Relaxed point defects in Ca4Ti4O11 (P1)

Each is one defect in a periodic cell, named by the atoms that it adds and removes. Nearby atoms may have rearranged, and its site needn't be the most stable one. Unless it was free, the lattice is the bulk crystal's, which may come from another functional.

One O vacancy (Ca16O43Ti16), relaxed in r2SCAN+U:
75
Lattice="10.7859 0.0404 -0.0004 5.3314 -5.4671 -7.6178 -5.3981 5.4854 -7.6458" pbc="T T T"
Ti 2.701 0.288 -13.372
Ti 8.069 0.304 -13.374
O 1.144 -0.896 -13.077
O 6.523 -0.878 -13.096
Ca -0.035 0.459 -11.558
Ca 5.396 0.498 -11.572
O 4.992 -2.602 -11.468
O 10.439 -2.621 -11.45
Ca 2.654 -2.189 -11.538
Ca 8.079 -2.178 -11.522
O 3.089 0.225 -11.456
O 8.43 0.265 -11.442
O 1.109 -0.755 -9.883
O 6.467 -0.706 -9.885
Ti 5.371 -2.453 -9.562
Ti 0.021 2.969 -9.56
Ti 5.392 3.07 -9.589
Ti 10.787 -2.485 -9.543
Ti 2.704 0.194 -9.52
Ti 8.137 0.152 -9.499
O 4.118 1.616 -9.259
O 4.179 -4.1 -9.233
O 9.555 -4.109 -9.237
O 9.113 -1.367 -9.239
O 3.765 -1.269 -9.186
O -1.246 1.382 -9.244
O -1.624 4.098 -9.235
O 7.625 -5.066 -7.65
O 13.083 -5.135 -7.653
O 5.868 -2.412 -7.667
O 11.272 -2.377 -7.67
Ca -0.013 0.024 -7.68
Ca 5.346 0.061 -7.696
O 2.256 0.473 -7.658
O 7.617 0.453 -7.662
O 0.503 3.053 -7.666
O 5.784 3.167 -7.691
Ca 0.041 5.482 -7.671
Ca 5.374 -5.377 -7.61
Ca 2.817 -2.744 -7.563
Ca 8.192 -2.745 -7.565
Ca -2.596 2.742 -7.578
Ca 2.814 2.792 -7.514
O 9.671 -4.055 -6.062
O 9.253 -1.286 -6.071
O -1.083 1.401 -6.077
O 4.261 -4.056 -6.032
O 3.867 -1.305 -6.032
O 4.309 1.425 -6.048
O -1.502 4.16 -6.047
O 3.89 4.183 -5.953
Ti 5.443 -2.467 -5.766
Ti 10.821 -2.443 -5.762
Ti 8.122 0.294 -5.767
Ti 0.063 2.982 -5.76
Ti 5.471 3.013 -5.754
Ti 2.706 0.278 -5.741
O 1.17 -0.897 -5.473
O 6.565 -0.887 -5.457
O 7.032 1.903 -5.468
O 6.987 -3.623 -5.442
O 12.369 -3.6 -5.435
O 1.637 1.872 -5.403
Ca 2.735 -2.259 -3.919
Ca 8.038 -2.198 -3.932
Ca 0.032 0.445 -3.889
Ca 5.403 0.43 -3.916
O 5.067 -2.617 -3.837
O 10.398 -2.541 -3.834
O 3.086 0.156 -3.817
O 8.526 0.192 -3.847
O 6.641 -0.878 -2.255
O 1.084 -0.856 -2.226
Ti 8.083 0.345 -1.961
Ti 2.81 0.138 -1.874
